Relaxed structures: amorphous Al45Si41Sc14 oxide

A learned potential made each cell by melting and quenching, and set its density. DFT then relaxed only the atoms.

A cell of the glass (Al14O51Sc4Si12), relaxed in r2SCAN:
81
Lattice="10.1913 0 0 0 10.1913 0 0 0 10.1913" pbc="T T T"
O 9.626 3.589 0.086
O 5.28 5.708 0.075
O 1.662 9.222 0.346
O 2.831 6.811 0.369
O 8.792 9.117 0.51
O 2.993 1.425 0.586
Si 7.204 9.471 0.595
Si 1.501 7.596 0.684
O 6.628 7.92 0.745
O 0.46 1.1 1.043
Sc 8.591 7.08 1.145
Si 1.918 0.389 1.296
Al 3.152 3.098 1.282
Al 0.098 2.798 1.468
O 6.709 0.217 1.769
Al 5.698 5.246 1.76
O 7.485 5.264 1.76
O 4.642 3.733 2.015
O 0.968 7.577 2.206
O 1.704 3.035 2.316
O 2.346 0.046 2.768
O 9.57 3.668 2.913
O 8.412 7.698 2.999
Al 8.031 4.469 3.238
O 1.931 5.383 3.249
O 5.338 6.138 3.254
Al 6.084 0.168 3.356
O 4.731 1.382 3.59
Al 5.005 3.088 3.645
Si 1.497 6.879 3.586
Al 1.007 4.01 3.699
O 4.885 9.111 3.778
O 6.605 3.726 3.882
Al 3.508 0.1 4.042
Al 4.474 7.427 4.077
O 2.755 7.68 4.157
Si 8.775 7.086 4.416
O 7.274 0.489 4.529
O 0.169 6.74 4.511
O 7.887 5.699 4.587
O 4.305 4.115 4.855
Al 5.957 5.254 4.952
O 0.719 3.915 5.375
O 2.947 0.464 5.629
O 4.978 6.773 5.659
O 8.498 8.022 5.704
O 0.738 9.294 5.863
Si 7.269 0.652 6.106
O 6.98 2.173 6.535
Si 9.489 9.019 6.506
O 8.714 0.223 6.704
Sc 3.833 4.257 6.747
O 6.128 4.659 6.671
Si 2.091 9.773 6.685
O 6.115 9.894 6.764
Si 0.653 4.049 6.984
O 2.923 8.45 7.071
Al 4.188 7.324 7.151
O 2.128 3.427 7.434
Si 6.374 3.293 7.512
O 0.336 5.555 7.535
O 9.671 3.135 7.611
O 4.812 2.917 7.904
O 1.585 0.472 8.001
O 3.693 5.86 7.963
O 9.739 8.404 8
O 5.404 7.966 8.343
Si 5.558 9.667 8.263
O 4.236 0.278 8.547
Al 9.644 6.68 8.519
Sc 3.099 1.863 8.655
O 7.344 3.472 8.796
Si 8.877 2.903 9.005
O 8.009 6.513 9.174
O 8.844 1.331 9.268
O 6.691 9.987 9.347
Sc 10.062 10.094 9.387
Al 6.349 6.916 9.494
Al 3.579 5.522 9.682
O 3.019 3.904 9.967
O 0.217 6.945 10.115

A cell of the glass (Al13O51Sc5Si12), relaxed in r2SCAN:
81
Lattice="10.2042 0 0 0 10.2042 0 0 0 10.2042" pbc="T T T"
Si 2.818 4.963 0.031
Si 3.313 2.031 0.327
O 6.216 9.772 0.314
Al 5.671 8.188 0.41
Al 9.15 2.742 0.474
O 4.828 2.036 0.739
Al 6.328 1.216 0.797
O 3.918 7.945 0.871
O 0.307 9.041 0.861
O 9.729 1.313 1.248
O 3.506 5.201 1.417
Al 0.009 5.517 1.451
O 8.654 6.272 1.46
O 2.406 2.368 1.645
O 6.038 6.831 1.566
O 9.757 3.839 1.884
Si 0.078 -0.001 1.958
Al 4.298 6.588 2.061
O 6.977 1.198 2.397
Si 7.373 6.268 2.455
O 1.558 0.116 2.659
O 0.94 6.101 2.826
Si 2.235 1.543 3.007
O 6.98 4.785 2.999
O 9.204 10.016 3.201
Al 9.983 3.296 3.535
Si 7.985 0.892 3.557
O 7.486 7.375 3.625
O 3.639 1.365 3.784
O 4.185 6.426 3.775
O 1.217 2.373 3.952
O 8.484 2.453 4.011
Al 7.097 3.756 4.406
Si 0.742 6.064 4.407
O 0.429 4.47 4.8
O 7.389 0.144 4.864
O 5.776 2.616 4.956
O 9.877 7.096 5.026
Si 4.271 2.018 5.112
Sc 8.215 8.367 5.082
Si 3.702 6.85 5.222
O 2.046 6.543 5.347
O 3.955 8.395 5.493
O 3.236 3.123 5.727
O 7.81 4.629 5.654
Al 1.386 3.183 5.865
O 4.42 0.836 6.249
O 0.472 1.798 6.386
O 9.608 9.321 6.434
Sc 6.561 1.009 6.535
O 4.307 6.05 6.571
Al 3.52 9.555 6.692
O 1.793 9.74 6.69
O 7.559 7.203 6.834
Sc 0.622 7.676 6.845
Si 0.381 0.345 7.044
Al 8.148 5.498 7.073
O 1.695 4.141 7.373
O 6.52 9.469 7.383
O 7.709 2.138 7.534
Sc 3.772 4.054 7.602
O 9.844 5.893 7.553
Al 4.411 6.994 8.106
Si 7.157 8.192 8.088
O 5.384 3.042 8.15
O 3.66 8.567 8.184
O 7.381 4.713 8.441
Al 0.455 4.675 8.523
O 0.02 0.351 8.615
Si 6.992 3.159 8.562
O 1.007 8.045 8.788
O 5.925 7.414 8.949
O 3.561 5.727 8.985
O 8.337 8.348 9.134
O 9.785 3.492 9.321
Al 9.867 9.046 9.414
O 2.988 3.424 9.639
O 2.818 0.677 9.826
Sc 2.506 8.963 9.882
O 7.386 2.49 10.115
O 1.208 5.378 10.196

A cell of the glass (Al14O51Sc4Si12), relaxed in r2SCAN:
81
Lattice="10.1913 0 0 0 10.1913 0 0 0 10.1913" pbc="T T T"
O 2.745 5.857 0.058
Sc 1.627 2.467 0.152
O 3.325 8.486 0.159
Si 3.974 9.918 0.154
Si 9.367 4.119 0.346
O 5.044 2.692 0.495
O 9.613 2.514 0.63
O 0.701 7.669 0.565
Al 9.659 0.761 0.986
O 1.2 0.825 1.497
O 2.415 3.659 1.484
Si 2.715 5.211 1.535
O 3.965 0.334 1.678
O 9.107 4.869 1.731
Al 4.864 2.048 2.084
Si 0.781 7.505 2.149
O 8.66 0.117 2.222
O 4.096 5.598 2.386
O 1.693 6.111 2.481
Al 2.357 0.026 2.563
O 6.74 6.078 2.788
O 6.182 1.194 2.935
Al 8.499 5.987 2.903
O 9.565 7.364 2.892
O 1.818 8.569 2.868
O 3.581 2.317 3.246
O 5.718 3.628 3.201
Si 5.469 5.227 3.24
Si 7.768 0.856 3.267
O 8.159 2.439 3.545
Sc 2.969 6.561 4.202
O 2.759 0.304 4.384
Al 6.368 2.474 4.396
O 8.676 5.34 4.613
O 7.598 0.268 4.75
Si 3.456 1.795 4.717
O 4.927 5.632 4.733
Al 8.797 3.548 4.756
O 4.361 8.165 4.816
O 2.127 5.105 5.033
O 0.216 3.176 5.094
O 5.007 1.614 5.38
Al 3.188 9.193 5.53
O 7.283 3.22 5.717
O 7.538 7.824 5.705
O 2.648 2.623 5.795
Si 1.5 3.825 5.809
O 1.982 7.955 5.777
Sc 5.649 7.102 5.891
Al 8.541 6.397 6.064
Al 7.87 9.507 6.146
O 9.931 7.034 6.819
O 3.511 0.082 6.942
O 9.27 9.956 7.016
Al 5.121 0.916 7.07
Si 1.177 7.589 7.143
O 7.384 5.607 7.162
O 1.175 4.212 7.299
O 6.395 9.801 7.268
O 4.917 7.727 7.631
Sc 7.263 3.45 7.721
O 8.468 2.051 8.043
Al 2.147 0.26 8.136
O 5.404 2.325 8.066
O 1.963 6.549 8.138
Si 9.468 0.8 8.249
O 1.467 8.831 8.204
O 0.841 1.377 8.28
Si 5.936 8.628 8.502
Al 1.927 4.855 8.724
O 5.68 4.655 8.943
Al 7.037 5.859 8.906
O 3.165 3.549 8.995
Si 4.752 3.339 9.248
O 6.978 7.59 9.159
O 3.068 0.807 9.517
O 8.197 4.608 9.479
O 5.396 9.754 9.563
O 9.255 0.067 9.662
Al 2.081 7.499 9.706
O 0.633 4.346 9.834

A cell of the glass (Al14O53Sc4Si13), relaxed in r2SCAN:
84
Lattice="10.3319 0 0 0 10.3319 0 0 0 10.3319" pbc="T T T"
Sc 6.846 6.834 0.219
O 8.739 6.89 0.248
O 7.193 9.135 0.2
O 1.952 1.032 0.346
Si 10.124 6.113 0.262
O 9.555 0.12 0.679
O 4.112 4.762 0.835
Si 5.729 9.521 0.813
Si 5.592 4.082 0.934
O 6.671 5.19 1.319
Al 0.715 0.56 1.505
Sc 2.765 2.838 1.53
O 5.453 8.053 1.515
O 10.225 5.435 1.76
O 5.99 0.31 1.941
O 5.293 2.887 2.043
O 1.104 2.012 2.534
O 1.385 9.624 2.64
O 3.669 1.103 2.748
Si 5.269 1.46 2.819
Si 0.118 5.963 3.243
O 1.395 6.955 3.225
Al 5.21 7.676 3.204
O 2.854 3.823 3.434
O 4.14 6.274 3.417
Al 2.858 10.098 3.558
O 9.422 7.301 3.762
Al 0.373 8.696 3.83
O 3.839 8.655 3.858
O 6.731 7.665 4.028
Si 3.812 4.871 4.206
O 5.795 1.464 4.307
O 0.066 4.737 4.271
Al 2.722 7.258 4.349
O 9.676 10.037 4.295
Sc 1.583 2.374 4.433
O 5.164 4.267 4.772
Si 8.072 7.29 4.807
O 2.323 0.486 5.082
O 9.984 2.267 5.181
O 8.07 5.712 5.196
O 1.536 8.341 5.232
O 2.836 5.698 5.33
Al 9.274 4.001 5.455
Si 9.479 0.686 5.582
O 7.54 3.46 5.618
Al 6.52 4.937 5.619
Al 6.722 1.899 5.682
O 7.961 0.798 6.077
O 2.885 2.904 6.11
O 8.37 8.173 6.126
Al 1.627 9.71 6.367
O 5.736 6.155 6.575
O 0.156 0.154 6.722
O 10.296 4.406 6.925
Sc 2.108 4.732 6.943
O 5.64 2.184 7.168
Si 4.004 2.546 7.277
Si 8.734 8.025 7.733
O 4.97 8.54 7.683
O 10.186 7.32 7.78
O 3.911 4.021 7.943
Si 5.711 7.102 7.862
O 2.27 9.006 7.976
O 3.337 1.255 8.146
O 8.242 3.491 8.279
O 7.329 7.289 8.322
Si 9.814 3.767 8.404
O 2.46 6.036 8.399
O 0.436 2.471 8.521
Al 3.887 9.658 8.517
Al 1.384 7.464 8.64
O 8.873 9.369 8.607
Al 6.917 2.517 8.796
O 5.152 6.306 9.198
Al 1.913 1.984 9.253
Al 3.649 5.009 9.443
O 7.514 1.096 9.501
O 10.143 4.846 9.561
O 5.855 3.338 9.858
Si 8.386 10.159 9.932
O 2.505 3.481 9.954
O 4.58 9.865 10.089
O 1.004 7.146 10.308

A cell of the glass (Al12O48Sc4Si12), relaxed in r2SCAN:
76
Lattice="10.0064 0 0 0 10.0064 0 0 0 10.0064" pbc="T T T"
Si 7.547 1.454 0.027
Al 6.141 4.224 0.042
O 7.433 5.424 0.251
O 0.743 2.752 0.519
O 0.468 6.232 0.45
Sc 9.3 4.393 0.581
Al 2.214 5.905 0.654
Si 9.642 7.612 0.784
O 5.895 8.034 1.023
O 8.059 2.76 1.053
Sc 3.778 8.725 1.143
O 0.479 8.916 1.075
O 7.547 0.417 1.3
Si 3.664 3.309 1.311
O 5.118 3.906 1.433
O 2.412 4.361 1.475
O 3.121 6.909 1.75
O 4.843 0.279 1.935
O 8.811 7.166 2.125
Al 6.38 9.414 2.073
Al 1.235 2.951 2.198
O 3.009 2.372 2.519
O 9.771 3.935 2.546
O 2.439 9.664 2.597
Al 0.719 9.782 2.57
Al 8.747 2.418 2.69
O 0.279 1.46 2.772
Al 3.628 0.822 3.044
O 1.16 6.939 3.46
Si 9.636 7.266 3.524
Al 2.896 6.722 3.564
O 9.633 8.931 3.828
O 6.383 9.116 3.794
O 7.783 2.038 4.049
O 4.051 7.883 4.173
O 2.983 5.236 4.467
O 8.813 6.415 4.592
O 4.161 0.481 4.674
Si 5.035 9.049 4.673
O 2.281 2.761 5.22
Al 9.683 9.466 5.542
Si 7.913 2.026 5.647
Si 2.467 4.307 5.659
O 1.295 9.877 5.801
O 9.01 3.168 6.026
O 6.625 6.677 5.952
Sc 2.685 1.111 6.135
Si 8.231 6.703 6.056
O 8.527 0.594 6.228
O 1.03 4.815 6.292
O 5.421 8.95 6.265
O 6.528 2.22 6.417
O 8.876 8.149 6.515
Si 9.658 4.313 6.946
O 3.485 4.319 6.951
Si 5.645 7.5 6.951
O 8.683 5.592 7.116
O 4.234 6.812 7.195
O 4.172 1.313 7.714
Al 5.864 1.693 7.89
Si 3.897 5.45 8.033
Sc 8.112 9.337 8.126
O 1.743 1.485 8.187
O 6.524 7.741 8.288
O 9.754 3.726 8.466
O 6.638 0.392 8.847
O 5.225 5.05 8.836
Si 3.148 1.192 8.991
Al 0.341 2.137 8.994
O 8.94 1.081 9.121
O 2.727 5.815 9.05
O 6.514 2.656 9.277
O 3.165 9.742 9.615
O 8.528 7.926 9.659
Al 6.904 7.109 9.912
O 3.552 2.419 9.968

A cell of the glass (Al14O51Sc4Si12), relaxed in r2SCAN:
81
Lattice="10.1913 0 0 0 10.1913 0 0 0 10.1913" pbc="T T T"
O 5.332 8.744 0.112
O 1.579 2.101 0.367
Sc 2.695 0.225 0.532
Al 8.141 1.277 0.728
O 9.149 2.79 0.728
O 1.524 8.745 0.732
O 9.367 0.044 0.774
O 0.734 6.258 0.898
Si 6.543 7.901 0.851
Si 4.498 5.833 1.077
O 3.245 6.829 1.366
O 5.851 6.563 1.518
O 4.264 4.365 1.635
Si 1.728 7.367 1.586
Sc 0.437 2.567 2.085
O 7.223 8.684 2.078
O 7.277 1.332 2.207
O 3.231 0.291 2.29
Al 3.802 3.798 3.213
O 1.364 7.507 3.171
O 2.053 3.394 3.257
Sc 8.103 9.903 3.255
O 0.027 1.052 3.423
O 9.706 3.93 3.425
Al 6.425 2.154 3.482
O 4.623 2.232 3.615
O 7.021 3.723 3.713
Al 3.714 0.697 3.871
Si 8.342 4.367 4.336
O 4.144 5.06 4.332
O 8.293 5.954 4.367
Al 0.94 4.054 4.487
O 6.845 0.88 4.625
Si 1.539 7.119 4.746
O 2.232 0.509 4.916
Si 0.732 1.115 4.882
O 8.34 8.76 4.911
O 4.538 9.797 5.039
O 1.17 5.627 5.106
O 3.164 7.382 5.101
O 5.819 7.032 5.298
Al 7.561 7.167 5.322
Si 4.448 6.214 5.384
O 0.762 2.623 5.552
O 8.699 3.76 5.803
O 0.935 8.273 5.778
Al 5.793 0.526 5.959
O 9.935 0.51 6.025
Sc 3.006 9.131 6.154
Al 9.406 8.883 6.384
Al 9.294 2.327 6.587
O 4.541 1.527 6.694
O 4.088 5.738 6.873
O 8.479 7.356 6.883
O 7.727 1.635 7.09
O 6.247 9.784 7.508
O 6.748 5.605 7.901
O 3.784 8.34 7.954
Si 7.59 0.427 8.126
Si 4.045 2.097 8.101
O 2.447 2.468 8.09
O 8.907 9.672 8.097
Al 3.578 6.517 8.297
O 9.97 2.642 8.373
Al 8.11 6.638 8.445
O 4.924 3.39 8.468
Si 5.93 4.607 8.847
O 1.981 6.051 8.771
Al 4.985 9.418 8.778
O 1.166 0.285 8.888
Si 1.189 1.917 8.963
O 10.138 7.73 8.992
O 4.121 0.776 9.147
O 9.455 5.352 9.065
Al 8.813 3.745 9.504
Si 0.573 6.332 9.46
O 7.144 0.929 9.559
O 4.707 5.687 9.566
Al 10.117 9.363 9.647
O 7.099 3.93 9.731
O 7.559 7.478 9.862
